Relaxed point defects in PZnCuS4 (I-4)

Each is one defect in a periodic cell, named by the atoms that it adds and removes. Nearby atoms may have rearranged, and its site needn't be the most stable one. Unless it was free, the lattice is the bulk crystal's, which may come from another functional.

One S vacancy (Cu8P8S31Zn8, charge +2), relaxed in r2SCAN:
55
Lattice="-10.9496 0 0 0 -10.9496 0 -5.4748 -5.4748 9.2977" pbc="T T T"
P -10.946 -5.51 0.022
S -4.205 -9.695 1.021
S -6.746 -6.7 1.03
S -4.201 -4.26 1.045
S -6.719 -1.258 1.006
S -1.314 -6.733 1.063
S -9.665 -4.295 1.069
S -1.237 -1.213 1.153
Cu -2.794 -10.922 2.279
Zn -5.462 -8.168 2.282
Cu -2.758 -5.486 2.324
Cu -8.135 -5.438 2.293
Zn -10.892 -2.806 2.331
Zn -5.458 -2.771 2.306
Cu -7.754 -11.205 2.638
Zn -11.263 -7.763 2.844
S -3.968 -12.398 3.544
S -9.416 -12.387 3.556
S -12.555 -9.491 3.631
S -6.904 -9.453 3.609
S -9.313 -6.926 3.567
S -3.997 -6.918 3.605
S -12.471 -3.988 3.559
S -6.98 -3.997 3.6
P -2.73 -13.652 4.612
P -8.229 -2.736 4.636
P -8.192 -8.26 4.668
P -2.833 -8.201 4.699
S -4.003 -3.951 5.648
S -9.587 -3.92 5.63
S -12.447 -12.423 5.7
S -9.482 -9.444 5.712
S -12.403 -7.004 5.662
S -6.97 -6.96 5.723
S -6.974 -12.507 5.762
S -4.081 -9.336 5.868
Zn -13.577 -5.374 6.836
Zn -8.381 -5.439 6.826
Cu -5.433 -13.696 6.941
Cu -10.982 -13.643 6.957
Zn -13.726 -10.979 7.023
Zn -8.218 -10.952 6.986
Cu -10.967 -8.231 6.964
Cu -5.464 -7.92 7.175
S -6.618 -15.331 8.068
S -12.187 -15.118 8.236
S -9.727 -12.218 8.218
S -12.18 -9.691 8.215
S -6.666 -9.703 8.241
S -9.734 -6.726 8.19
S -15.208 -12.291 8.29
S -14.9 -6.703 8.42
P -5.842 -6.112 8.733
P -10.947 -10.95 9.278
P -10.941 -5.454 9.261

One S vacancy (Cu8P8S31Zn8, charge -2), loosely relaxed in r2SCAN:
55
Lattice="-10.9496 0 0 0 -10.9496 0 -5.4748 -5.4748 9.2977" pbc="T T T"
P -5.527 -10.93 0.017
P -0.062 -10.675 0.037
P -5.485 -5.484 0.007
P -0.057 -5.499 0.054
S -9.707 -4.22 1.049
S -1.321 -1.134 1.005
S -4.257 -9.719 1.083
S -6.756 -6.688 1.082
S -4.234 -4.267 1.092
S -6.804 -1.171 1.102
S -1.16 -6.725 1.164
Zn -9.902 -9.442 2.141
Zn -10.965 -2.604 2.224
Cu -2.76 -10.927 2.34
Cu -8.284 -5.482 2.341
Cu -2.698 -5.501 2.295
Zn -5.528 -2.728 2.329
Zn -5.473 -8.182 2.369
Cu -8.059 -10.863 2.504
S -9.419 -7.122 3.439
S -9.403 -12.367 3.521
S -12.458 -9.435 3.521
S -12.497 -3.916 3.513
S -4.011 -12.391 3.581
S -3.94 -6.924 3.593
S -7.032 -4.023 3.58
S -6.817 -9.475 3.77
P -2.766 -13.656 4.63
P -13.635 -8.229 4.614
P -8.182 -8.168 4.646
P -8.291 -2.765 4.63
S -7.017 -12.494 5.702
S -12.458 -12.435 5.719
S -9.452 -9.401 5.733
S -12.395 -6.957 5.687
S -9.578 -3.989 5.667
S -4.006 -3.929 5.719
S -3.972 -9.327 5.805
S -6.976 -6.936 5.755
Cu -10.982 -13.68 6.965
Cu -5.538 -13.694 6.965
Zn -13.75 -10.948 6.984
Zn -8.206 -10.934 6.973
Cu -10.981 -8.216 6.953
Cu -5.497 -8.124 7.045
Zn -13.723 -5.522 6.965
Zn -8.313 -5.477 6.963
S -6.891 -15.095 8.134
S -12.219 -15.147 8.227
S -15.244 -12.225 8.234
S -9.738 -12.217 8.227
S -12.176 -9.702 8.224
S -6.691 -9.683 8.215
S -9.798 -6.743 8.261
S -15.27 -6.599 8.264

One S vacancy (Cu8P8S31Zn8, charge +1, atomic moments summing to 0.7 μB), loosely relaxed in r2SCAN:
55
Lattice="-10.9496 0 0 0 -10.9496 0 -5.4748 -5.4748 9.2977" pbc="T T T"
P -0.007 -5.51 0.002
S -4.187 -9.701 1.032
S -6.735 -6.69 1.025
S -1.329 -6.739 1.034
S -4.188 -4.262 1.039
S -6.683 -1.273 0.995
S -9.701 -4.29 1.07
S -0.978 -0.928 1.383
Cu -2.827 -10.935 2.314
Zn -5.449 -8.175 2.275
Cu -2.753 -5.498 2.328
Cu -8.147 -5.427 2.275
Zn -10.952 -2.789 2.312
Zn -5.436 -2.768 2.308
Cu -7.777 -11.222 2.592
Zn -11.276 -7.799 2.783
S -6.947 -9.448 3.545
S -9.35 -6.926 3.521
S -9.398 -12.417 3.553
S -3.981 -12.413 3.584
S -3.997 -6.92 3.612
S -12.48 -4.005 3.573
S -6.967 -4.001 3.585
S -12.563 -9.473 3.655
P -2.743 -13.676 4.634
P -8.206 -8.238 4.629
P -8.214 -2.741 4.634
P -2.822 -8.19 4.723
S -9.567 -3.939 5.613
S -12.447 -12.446 5.711
S -9.482 -9.432 5.69
S -12.423 -6.976 5.702
S -6.97 -6.962 5.651
S -4.005 -3.964 5.685
S -6.958 -12.513 5.76
S -4.077 -9.363 5.838
Zn -8.294 -5.387 6.841
Cu -10.958 -13.667 6.948
Zn -13.655 -5.412 6.939
Cu -5.452 -13.739 6.969
Zn -13.72 -10.965 7.007
Zn -8.223 -10.956 6.953
Cu -10.947 -8.2 6.96
Cu -5.515 -7.999 7.157
S -6.652 -15.296 8.135
S -12.156 -15.131 8.236
S -9.727 -12.217 8.203
S -12.164 -9.682 8.202
S -6.699 -9.707 8.24
S -9.688 -6.714 8.181
S -15.212 -12.278 8.271
S -14.935 -6.692 8.428
P -5.966 -6.211 8.693
P -10.938 -10.945 9.267
P -10.908 -5.46 9.257

One S vacancy (Cu8P8S31Zn8, charge -1, atomic moments summing to 0.6 μB), loosely relaxed in r2SCAN:
55
Lattice="-10.9496 0 0 0 -10.9496 0 -5.4748 -5.4748 9.2977" pbc="T T T"
P -5.525 -10.919 0.027
P -0.045 -5.488 0.024
P -10.97 -10.736 0.129
S -9.702 -4.208 1.026
S -1.318 -1.181 1.02
S -4.242 -9.722 1.087
S -6.746 -6.665 1.066
S -1.155 -6.717 1.128
S -4.225 -4.248 1.074
S -6.811 -1.173 1.107
Zn -10.997 -2.681 2.245
Cu -2.772 -10.971 2.333
Zn -10.171 -9.319 2.322
Zn -5.452 -8.155 2.325
Cu -8.31 -5.491 2.305
Cu -2.688 -5.489 2.262
Zn -5.523 -2.74 2.325
Cu -8.139 -10.916 2.532
S -9.448 -7.163 3.375
S -12.455 -9.497 3.521
S -12.496 -3.959 3.543
S -9.474 -12.401 3.571
S -4.018 -12.411 3.592
S -3.909 -6.925 3.558
S -7.061 -4.022 3.556
S -6.878 -9.455 3.666
P -13.614 -8.205 4.604
P -8.193 -8.177 4.633
P -8.276 -2.766 4.642
P -2.771 -2.729 4.636
S -12.461 -12.455 5.717
S -7 -12.501 5.703
S -9.452 -9.399 5.724
S -12.372 -6.944 5.669
S -6.986 -6.922 5.721
S -9.552 -3.991 5.696
S -4.018 -3.953 5.715
S -3.958 -9.305 5.778
Cu -10.982 -13.683 6.972
Cu -5.499 -13.689 6.975
Zn -13.735 -10.939 6.963
Zn -8.2 -10.941 6.974
Cu -10.965 -8.195 6.953
Cu -5.478 -8.086 7.031
Zn -13.705 -5.503 6.966
Zn -8.247 -5.435 7.026
S -12.222 -15.136 8.248
S -6.786 -15.078 8.231
S -15.221 -12.207 8.22
S -9.734 -12.21 8.22
S -12.171 -9.683 8.204
S -6.676 -9.672 8.179
S -9.79 -6.719 8.259
S -15.235 -6.602 8.298
P -10.953 -10.936 9.284

One Zn vacancy (Cu8P8S32Zn7, charge -2), relaxed in r2SCAN:
55
Lattice="-10.9496 0 0 0 -10.9496 0 -5.4748 -5.4748 9.2977" pbc="T T T"
P -10.888 -10.923 0.06
P -0.061 -5.496 0.067
S -9.779 -9.698 1.146
S -4.203 -9.736 1.071
S -6.744 -6.676 1.072
S -4.212 -4.261 1.076
S -9.681 -4.23 1.056
S -6.738 -1.204 1.073
S -1.268 -1.235 1.054
S -1.167 -6.718 1.16
Cu -8.237 -10.899 2.286
Cu -2.689 -10.919 2.346
Zn -5.472 -8.21 2.337
Cu -2.718 -5.519 2.294
Zn -10.946 -2.733 2.306
Zn -5.472 -2.733 2.322
Cu -8.254 -5.494 2.352
S -12.445 -9.378 3.499
S -9.454 -7.04 3.486
S -9.415 -12.413 3.57
S -3.942 -12.418 3.568
S -6.979 -9.471 3.585
S -3.975 -6.943 3.591
S -12.478 -4.001 3.577
S -6.999 -3.995 3.575
P -13.682 -13.686 4.649
P -2.715 -8.269 4.59
P -8.24 -8.149 4.588
P -8.213 -13.677 4.65
S -12.429 -12.452 5.724
S -6.956 -12.467 5.739
S -9.465 -9.413 5.701
S -4.022 -9.421 5.72
S -12.444 -7.004 5.708
S -6.933 -6.991 5.714
S -9.466 -3.954 5.726
S -3.994 -3.939 5.739
Cu -10.952 -8.212 6.938
Cu -10.951 -13.682 6.971
Cu -5.478 -13.683 7.004
Zn -13.743 -10.938 6.969
Zn -8.2 -10.886 6.971
Cu -5.481 -8.21 6.969
Zn -13.697 -5.524 6.974
Zn -8.156 -5.482 6.969
S -12.173 -15.165 8.219
S -6.677 -15.177 8.239
S -15.223 -12.191 8.244
S -9.721 -12.198 8.219
S -12.161 -9.691 8.205
S -6.686 -9.665 8.231
S -15.214 -6.753 8.224
S -9.738 -6.728 8.206
P -10.943 -16.418 9.294
P -10.953 -10.949 9.294

One P vacancy (Cu8P7S32Zn8, charge -5), relaxed in r2SCAN:
55
Lattice="-10.9496 0 0 0 -10.9496 0 -5.4748 -5.4748 9.2977" pbc="T T T"
P -10.945 -5.474 0.01
P -5.478 -5.473 0
S -9.238 -9.345 0.959
S -6.796 -6.74 1.017
S -4.164 -4.208 1.023
S -1.697 -1.594 0.957
S -4.254 -9.789 1.14
S -6.714 -1.171 1.137
S -1.207 -6.651 1.159
S -9.735 -4.29 1.155
Zn -10.726 -8.336 2.153
Zn -11.167 -2.607 2.16
Cu -2.701 -11.108 2.282
Cu -8.273 -10.797 2.296
Zn -5.565 -8.268 2.306
Cu -8.216 -5.537 2.348
Zn -5.397 -2.686 2.309
Cu -2.735 -5.409 2.351
S -9.453 -12.397 3.395
S -12.443 -9.51 3.381
S -3.95 -6.994 3.483
S -6.994 -3.969 3.496
S -4.002 -12.447 3.742
S -9.413 -6.916 3.735
S -12.488 -4.034 3.744
S -6.95 -9.45 3.758
P -2.669 -8.271 4.516
P -8.275 -2.692 4.53
P -13.742 -13.752 4.77
P -8.165 -8.146 4.775
S -6.978 -12.423 5.559
S -3.969 -9.47 5.557
S -12.401 -7.019 5.565
S -9.503 -3.939 5.574
S -12.457 -12.471 5.798
S -9.448 -9.43 5.798
S -6.923 -6.976 5.913
S -4.036 -3.965 5.912
Cu -10.886 -13.688 6.949
Cu -11.012 -8.213 6.94
Cu -5.654 -13.732 6.998
Zn -8.168 -11.025 6.988
Zn -13.735 -10.882 6.98
Cu -5.315 -8.17 6.998
Zn -13.819 -5.692 7.125
Zn -8.081 -5.266 7.142
S -12.126 -15.224 8.122
S -6.633 -9.722 8.144
S -9.768 -6.697 8.143
S -15.255 -12.182 8.159
S -9.687 -12.261 8.281
S -12.212 -9.643 8.27
S -14.902 -7.098 8.347
S -7.026 -14.777 8.357
P -10.955 -5.484 9.277

One P vacancy (Cu8P7S32Zn8, charge -4, atomic moments summing to 0.7 μB), relaxed in r2SCAN:
55
Lattice="-10.9496 0 0 0 -10.9496 0 -5.4748 -5.4748 9.2977" pbc="T T T"
P -10.949 -5.476 0.009
S -9.428 -9.517 0.928
S -1.507 -1.403 0.908
S -6.754 -6.711 1.048
S -4.234 -9.777 1.125
S -1.228 -6.666 1.129
S -9.728 -4.28 1.132
S -4.212 -4.247 1.059
S -6.73 -1.174 1.126
Zn -11.115 -2.577 2.149
Zn -10.782 -8.353 2.153
Cu -2.651 -11.084 2.268
Cu -8.297 -10.801 2.287
Zn -5.509 -8.263 2.326
Cu -8.224 -5.518 2.341
Cu -2.728 -5.435 2.344
Zn -5.456 -2.693 2.327
S -9.436 -12.404 3.447
S -12.451 -9.5 3.451
S -3.944 -6.98 3.527
S -7.001 -3.986 3.536
S -3.976 -12.444 3.664
S -6.968 -9.456 3.693
S -9.425 -6.939 3.665
S -12.475 -4.004 3.66
P -13.629 -8.255 4.572
P -8.267 -2.706 4.573
P -8.178 -8.155 4.726
P -13.726 -2.792 4.718
S -6.964 -12.447 5.616
S -3.98 -9.455 5.619
S -12.418 -6.998 5.631
S -9.489 -3.953 5.63
S -12.45 -12.477 5.766
S -9.455 -9.423 5.767
S -4.024 -3.964 5.845
S -6.936 -6.979 5.86
Cu -10.993 -8.204 6.949
Cu -5.631 -13.781 7.009
Cu -10.91 -13.7 6.951
Zn -8.166 -10.984 6.966
Zn -13.738 -10.928 6.971
Cu -5.34 -8.135 7.016
Zn -13.835 -5.644 7.136
Zn -8.078 -5.307 7.146
S -12.139 -15.208 8.161
S -15.251 -12.2 8.18
S -9.711 -12.232 8.248
S -12.194 -9.671 8.244
S -6.649 -9.709 8.168
S -9.758 -6.711 8.18
S -6.91 -14.902 8.38
S -14.997 -7.001 8.369
P -10.955 -10.952 9.29
P -10.954 -5.482 9.29

One interstitial S atom (Cu8P8S33Zn8, charge -2), loosely relaxed in r2SCAN:
57
Lattice="-10.9496 0 0 0 -10.9496 0 -5.4748 -5.4748 9.2977" pbc="T T T"
P -10.9 -10.81 0.048
P -5.486 -5.522 0.036
P -5.463 -10.949 0.07
S -1.489 -3.589 0.194
S -9.508 -9.621 0.993
S -6.717 -6.837 1.034
S -1.246 -6.647 0.982
S -9.532 -4.284 0.959
S -4.23 -9.685 1.134
S -6.742 -1.199 1.141
S -4.323 -4.352 1.22
S -1.102 -11.749 1.397
Zn -11.062 -2.895 2.023
Zn -10.871 -8.119 2.148
Cu -8.179 -5.562 2.2
Cu -2.661 -5.514 2.335
Cu -8.266 -10.953 2.399
Zn -5.516 -2.746 2.412
Cu -2.853 -10.8 2.501
Zn -5.433 -8.176 2.468
S -9.478 -12.575 3.488
S -12.34 -9.351 3.539
S -9.411 -6.923 3.548
S -7.017 -4.13 3.541
S -3.926 -12.452 3.616
S -12.425 -4.041 3.646
S -7.001 -9.468 3.664
S -3.872 -6.914 3.658
P -8.28 -2.876 4.58
P -8.255 -8.179 4.68
P -13.512 -8.149 4.694
P -13.626 -2.782 4.683
S -7.046 -12.64 5.67
S -12.382 -12.475 5.728
S -9.548 -9.398 5.711
S -9.554 -4.064 5.7
S -3.773 -9.315 5.776
S -7.012 -6.967 5.798
S -12.287 -6.877 5.773
S -3.977 -3.958 5.754
Zn -8.265 -10.946 6.886
Cu -10.902 -13.685 6.99
Cu -5.374 -13.61 7.011
Zn -13.739 -11.059 7.031
Zn -13.717 -5.525 7.022
S -6.066 -10.345 7.072
Cu -10.913 -8.167 7.073
Zn -8.219 -5.416 7.06
Cu -6.254 -8.105 7.557
S -12.123 -15.197 8.233
S -6.666 -15.063 8.237
S -9.67 -12.205 8.248
S -12.13 -9.745 8.223
S -15.343 -6.721 8.222
S -15.082 -12.304 8.392
S -9.661 -6.748 8.376
P -5.589 -10.724 9.132

One interstitial S atom (Cu8P8S33Zn8, charge -1, atomic moments summing to 0.8 μB), loosely relaxed in r2SCAN:
57
Lattice="-10.9496 0 0 0 -10.9496 0 -5.4748 -5.4748 9.2977" pbc="T T T"
P -5.489 -5.522 0.024
P -5.466 -10.946 0.065
P -10.915 -10.786 0.073
S -1.459 -3.619 0.157
S -9.52 -9.608 1.016
S -6.72 -6.829 1.03
S -1.246 -6.668 0.993
S -9.529 -4.314 0.996
S -4.226 -9.681 1.115
S -6.743 -1.208 1.127
S -4.318 -4.346 1.201
S -1.128 -11.764 1.385
Zn -11.003 -2.85 2.059
Zn -10.883 -8.135 2.208
Cu -8.162 -5.577 2.236
Cu -2.657 -5.497 2.318
Cu -8.245 -10.947 2.388
Zn -5.431 -8.178 2.447
Zn -5.512 -2.745 2.398
Cu -2.867 -10.797 2.499
S -9.46 -12.55 3.498
S -3.946 -12.436 3.617
S -12.365 -9.366 3.57
S -9.401 -6.932 3.58
S -3.879 -6.907 3.642
S -7.001 -4.126 3.552
S -12.427 -4.01 3.605
S -6.984 -9.477 3.664
P -8.274 -2.878 4.571
P -8.238 -8.205 4.684
P -13.536 -8.137 4.698
P -13.638 -2.759 4.666
S -7.036 -12.641 5.655
S -12.387 -12.466 5.719
S -9.543 -9.406 5.716
S -9.547 -4.058 5.694
S -3.978 -3.959 5.732
S -3.809 -9.286 5.798
S -6.983 -6.978 5.796
S -12.299 -6.875 5.767
Zn -8.322 -11.025 6.838
Cu -10.921 -13.696 6.98
Cu -5.379 -13.606 6.982
Zn -13.728 -11.032 7.01
Zn -13.711 -5.51 7.007
S -6.129 -10.326 7.14
Cu -10.918 -8.165 7.064
Zn -8.217 -5.407 7.055
Cu -6.167 -8.13 7.565
S -12.137 -15.194 8.237
S -6.669 -15.053 8.243
S -12.133 -9.739 8.218
S -9.682 -12.233 8.255
S -15.34 -6.7 8.263
S -15.093 -12.3 8.357
S -9.667 -6.74 8.355
P -5.551 -10.787 9.179

One interstitial S atom (Cu8P8S33Zn8, charge -3, atomic moments summing to 0.6 μB), loosely relaxed in r2SCAN:
57
Lattice="-10.9496 0 0 0 -10.9496 0 -5.4748 -5.4748 9.2977" pbc="T T T"
P -5.497 -5.528 0.033
P -5.47 -10.95 0.071
P -10.897 -10.8 0.054
S -1.537 -3.553 0.197
S -9.501 -9.616 1
S -6.719 -6.835 1.05
S -1.301 -6.703 1.007
S -9.46 -4.222 0.991
S -4.219 -9.673 1.136
S -6.759 -1.219 1.138
S -4.328 -4.359 1.213
S -1.084 -11.732 1.414
Zn -11.059 -2.91 1.993
Zn -10.893 -8.112 2.135
Cu -8.171 -5.549 2.229
Cu -2.677 -5.527 2.347
Cu -8.265 -10.966 2.403
Zn -5.533 -2.764 2.409
Cu -2.854 -10.793 2.509
Zn -5.418 -8.171 2.469
S -9.475 -12.584 3.508
S -9.413 -6.926 3.542
S -3.93 -12.462 3.6
S -7.003 -9.459 3.647
S -12.332 -9.358 3.565
S -6.982 -4.146 3.595
S -12.43 -4.048 3.633
S -3.887 -6.91 3.69
P -8.266 -2.881 4.594
P -13.513 -8.154 4.703
P -8.257 -8.176 4.677
P -13.622 -2.788 4.67
S -7.049 -12.635 5.68
S -12.371 -12.473 5.694
S -9.546 -9.399 5.709
S -9.551 -4.073 5.709
S -3.977 -3.966 5.732
S -3.77 -9.319 5.779
S -7.013 -6.968 5.795
S -12.291 -6.873 5.78
Zn -8.241 -10.918 6.92
Cu -10.918 -13.694 6.98
Cu -5.379 -13.603 6.992
Zn -13.754 -11.082 7.022
S -6.078 -10.305 6.982
Zn -13.721 -5.511 7.021
Cu -10.908 -8.164 7.073
Zn -8.21 -5.42 7.068
Cu -6.254 -8.097 7.572
S -12.137 -15.187 8.238
S -6.657 -15.061 8.229
S -9.684 -12.202 8.231
S -12.129 -9.759 8.201
S -15.348 -6.712 8.218
S -15.026 -12.36 8.357
S -9.661 -6.746 8.369
P -5.59 -10.709 9.13

One interstitial Zn atom (Cu8P8S32Zn9, charge +2), loosely relaxed in r2SCAN:
57
Lattice="-10.9496 0 0 0 -10.9496 0 -5.4748 -5.4748 9.2977" pbc="T T T"
P -10.959 -5.466 0.046
P -5.463 -10.956 0.051
S -9.731 -9.783 1.077
S -4.172 -9.751 1.073
S -1.301 -6.667 1.07
S -6.693 -6.635 1.074
S -9.704 -4.21 1.058
S -6.721 -1.26 1.061
S -4.192 -4.218 1.172
S -1.279 -1.253 1.169
Cu -8.201 -10.972 2.296
Zn -10.967 -8.208 2.317
Zn -5.455 -8.211 2.317
Cu -8.229 -5.456 2.287
Cu -2.759 -10.945 2.385
Cu -2.711 -5.475 2.385
Zn -10.915 -2.79 2.452
Zn -5.511 -2.69 2.458
S -6.99 -9.482 3.529
S -9.436 -6.934 3.525
S -9.418 -12.401 3.59
S -3.953 -12.408 3.65
S -12.456 -9.474 3.591
S -3.961 -6.947 3.586
S -7.011 -4.027 3.594
S -12.466 -4.016 3.658
P -8.214 -8.209 4.575
P -2.737 -8.212 4.646
P -8.211 -2.736 4.646
P -13.686 -13.684 4.717
S -9.492 -9.428 5.639
S -6.936 -6.992 5.643
S -6.921 -12.476 5.694
S -4.003 -9.443 5.699
S -12.429 -6.986 5.713
S -9.496 -3.932 5.711
S -12.412 -12.461 5.766
S -4.012 -3.955 5.765
Zn -8.254 -10.98 6.833
Zn -8.158 -5.437 6.841
Cu -10.951 -8.238 6.907
Cu -5.47 -8.192 6.902
Cu -10.929 -13.668 7.004
Cu -5.499 -13.696 6.996
Zn -13.682 -10.929 6.972
Zn -13.69 -5.49 6.977
S -6.726 -9.665 8.122
S -9.697 -6.753 8.123
S -12.111 -15.205 8.218
S -6.734 -15.175 8.234
S -15.257 -12.167 8.218
S -9.682 -12.187 8.234
S -12.146 -9.643 8.224
S -15.231 -6.776 8.222
P -10.941 -10.935 9.245
P -5.481 -5.482 9.245
Zn -8.214 -8.207 9.296

One interstitial Zn atom (Cu8P8S32Zn9, charge +1, atomic moments summing to 0.6 μB), loosely relaxed in r2SCAN:
57
Lattice="-10.9496 0 0 0 -10.9496 0 -5.4748 -5.4748 9.2977" pbc="T T T"
P -5.453 -10.969 0.037
P -0.021 -5.452 0.034
Zn -2.734 -2.737 0.09
S -9.583 -9.622 1.012
S -6.848 -6.805 1.003
S -4.181 -9.762 1.082
S -1.294 -6.652 1.08
S -9.718 -4.219 1.072
S -6.707 -1.247 1.076
S -4.148 -4.179 1.164
S -1.318 -1.288 1.158
Cu -8.207 -10.932 2.29
Zn -10.924 -8.201 2.3
Zn -5.501 -8.217 2.302
Cu -8.219 -5.492 2.275
Cu -2.762 -10.977 2.387
Cu -2.703 -5.438 2.395
Zn -10.977 -2.781 2.427
Zn -5.449 -2.698 2.428
S -9.422 -12.411 3.544
S -12.454 -9.472 3.55
S -3.961 -6.951 3.546
S -7.004 -4.019 3.545
S -6.985 -9.488 3.587
S -9.437 -6.928 3.577
S -3.968 -12.393 3.701
S -12.449 -4.027 3.718
P -8.213 -8.208 4.615
P -2.735 -8.213 4.614
P -8.21 -2.737 4.609
P -13.687 -13.683 4.731
S -6.942 -12.467 5.672
S -9.495 -9.434 5.669
S -4.009 -9.421 5.682
S -12.417 -7.005 5.687
S -6.933 -6.979 5.671
S -9.477 -3.945 5.682
S -12.418 -12.46 5.784
S -4.01 -3.954 5.782
Zn -8.283 -11.007 6.878
Cu -10.972 -8.267 6.935
Cu -5.452 -8.158 6.93
Zn -8.14 -5.415 6.883
Cu -10.914 -13.687 6.975
Cu -5.513 -13.678 6.971
Zn -13.692 -10.906 6.959
Zn -13.681 -5.515 6.955
S -6.729 -9.663 8.111
S -9.691 -6.76 8.121
S -12.088 -15.234 8.173
S -6.706 -15.136 8.246
S -9.716 -12.229 8.245
S -15.277 -12.142 8.186
S -12.182 -9.679 8.243
S -15.195 -6.74 8.237
P -16.352 -16.349 9.285
P -11.023 -11.02 9.289

One interstitial P atom (Cu8P9S32Zn8, charge +3), loosely relaxed in r2SCAN:
57
Lattice="-10.9496 0 0 0 -10.9496 0 -5.4748 -5.4748 9.2977" pbc="T T T"
P -5.465 -10.983 0.123
P -10.984 -5.422 0.091
P -2.78 -2.659 0.39
S -9.603 -9.654 1.023
S -6.817 -6.77 1.022
S -4.169 -9.762 1.089
S -1.309 -6.652 1.083
S -4.333 -4.332 1.112
S -9.69 -4.194 1.066
S -6.745 -1.268 1.087
S -1.147 -1.13 1.091
Cu -8.227 -10.952 2.321
Cu -2.711 -10.99 2.333
Zn -10.947 -8.197 2.328
Zn -5.478 -8.207 2.344
Cu -8.226 -5.477 2.292
Cu -2.766 -5.446 2.339
Zn -10.912 -2.782 2.45
Zn -5.512 -2.707 2.463
S -9.432 -12.401 3.598
S -3.957 -12.395 3.631
S -12.457 -9.493 3.573
S -6.982 -9.495 3.567
S -9.439 -6.926 3.561
S -3.954 -6.938 3.585
S -12.482 -4.012 3.616
S -7.006 -4.033 3.593
P -8.214 -8.213 4.591
P -2.733 -8.221 4.634
P -8.21 -2.738 4.646
P -13.685 -13.68 4.686
S -9.508 -9.434 5.63
S -6.908 -6.997 5.631
S -6.944 -12.443 5.689
S -4.032 -9.427 5.687
S -12.39 -7.022 5.702
S -9.476 -3.969 5.705
S -4.005 -3.943 5.745
S -12.414 -12.475 5.753
Zn -8.065 -5.435 6.839
Cu -5.495 -13.663 6.943
Zn -8.315 -10.965 6.867
Zn -13.695 -10.917 6.904
Zn -13.679 -5.513 6.888
Cu -10.92 -13.695 6.962
Cu -10.917 -8.266 6.968
Cu -5.5 -8.197 6.968
S -11.984 -15.338 8.103
S -15.374 -12.049 8.123
S -6.695 -15.102 8.224
S -9.72 -12.247 8.233
S -12.203 -9.694 8.21
S -6.85 -9.52 8.231
S -15.178 -6.721 8.195
S -9.52 -6.934 8.264
P -16.307 -16.3 9.195
P -11.061 -11.054 9.213

One interstitial P atom (Cu8P9S32Zn8, charge +2, atomic moments summing to 0.6 μB), relaxed in r2SCAN:
57
Lattice="-10.9496 0 0 0 -10.9496 0 -5.4748 -5.4748 9.2977" pbc="T T T"
P -5.541 -10.906 0.117
P -3.018 -2.429 0.352
S -9.601 -9.662 1.041
S -1.265 -6.691 1.049
S -9.666 -4.251 1.035
S -4.215 -9.721 1.102
S -6.801 -6.766 1.051
S -4.356 -4.319 1.134
S -6.774 -1.233 1.099
S -1.16 -1.085 1.114
Cu -2.769 -10.969 2.341
Zn -10.94 -8.196 2.32
Cu -8.229 -5.496 2.306
Cu -2.741 -5.473 2.285
Zn -10.902 -2.797 2.35
Cu -8.243 -10.944 2.355
Zn -5.487 -8.188 2.388
Zn -5.528 -2.684 2.459
S -12.49 -3.992 3.541
S -9.45 -12.426 3.589
S -12.449 -9.489 3.567
S -6.985 -9.497 3.599
S -9.431 -6.944 3.588
S -3.929 -6.931 3.583
S -7.016 -4.038 3.592
S -3.982 -12.383 3.661
P -13.66 -8.218 4.634
P -8.213 -8.222 4.636
P -8.223 -2.751 4.643
P -13.679 -13.684 4.654
S -12.396 -12.478 5.707
S -6.952 -12.474 5.688
S -9.479 -9.448 5.697
S -3.994 -9.425 5.686
S -12.374 -7.002 5.698
S -6.907 -7.017 5.688
S -9.491 -3.985 5.706
S -3.997 -3.963 5.7
Zn -8.052 -5.408 6.839
Cu -5.461 -13.667 6.926
Zn -13.703 -10.968 6.908
Zn -8.233 -10.975 6.932
Zn -13.676 -5.502 6.896
Cu -10.929 -13.691 6.953
Cu -10.947 -8.278 6.959
Cu -5.443 -8.214 6.967
S -12.1 -15.226 8.157
S -6.675 -15.095 8.218
S -15.2 -12.22 8.196
S -9.73 -12.24 8.233
S -12.208 -9.712 8.207
S -6.662 -9.713 8.164
S -9.659 -6.796 8.247
S -15.178 -6.718 8.203
P -16.315 -16.309 9.217
P -11.05 -11.044 9.235
P -16.397 -10.974 9.29

S in place of one Cu atom (Cu7P8S33Zn8, charge +1), loosely relaxed in r2SCAN:
56
Lattice="-10.9496 0 0 0 -10.9496 0 -5.4748 -5.4748 9.2977" pbc="T T T"
P -10.884 -10.929 0.008
P -10.931 -5.463 0.017
P -5.449 -0.047 0.065
S -6.884 -6.793 1.043
S -4.309 -4.34 1.033
S -6.737 -1.284 1.047
S -9.603 -9.709 1.057
S -4.264 -9.74 1.131
S -1.254 -6.674 1.085
S -9.67 -4.22 1.057
S -1.184 -1.185 1.105
Cu -8.224 -11.003 2.323
Cu -2.743 -10.977 2.298
Zn -5.65 -8.275 2.318
Zn -10.963 -8.248 2.296
Cu -2.814 -5.508 2.282
Cu -8.219 -5.443 2.308
Zn -5.467 -2.799 2.324
Zn -10.945 -2.768 2.355
S -4.083 -7.021 3.442
S -3.974 -12.444 3.546
S -12.495 -9.505 3.548
S -12.514 -4.033 3.529
S -9.449 -12.42 3.614
S -9.455 -6.907 3.552
S -6.998 -4.005 3.596
S -7.108 -9.518 3.715
P -2.858 -8.251 4.534
P -8.182 -8.053 4.639
P -2.754 -2.763 4.614
P -8.218 -13.692 4.66
S -12.592 -6.936 5.447
S -12.445 -12.499 5.687
S -6.97 -12.445 5.738
S -4.066 -9.472 5.665
S -6.875 -6.902 5.7
S -9.475 -3.979 5.716
S -4.031 -3.952 5.703
S -9.494 -9.108 6.036
Cu -10.983 -13.705 6.93
Zn -13.723 -10.978 6.93
S -10.369 -7.491 6.862
Zn -13.761 -5.553 6.872
Cu -5.456 -13.641 6.956
Cu -5.49 -8.236 6.956
Zn -8.063 -5.332 6.964
Zn -8.162 -11.185 7.278
S -12.038 -15.375 8.061
S -15.213 -12.205 8.234
S -12.19 -9.798 8.166
S -6.712 -9.681 8.248
S -15.202 -6.762 8.219
S -6.616 -15.081 8.286
S -9.807 -12.355 8.312
S -9.273 -6.701 8.581
P -11.083 -11.036 9.285
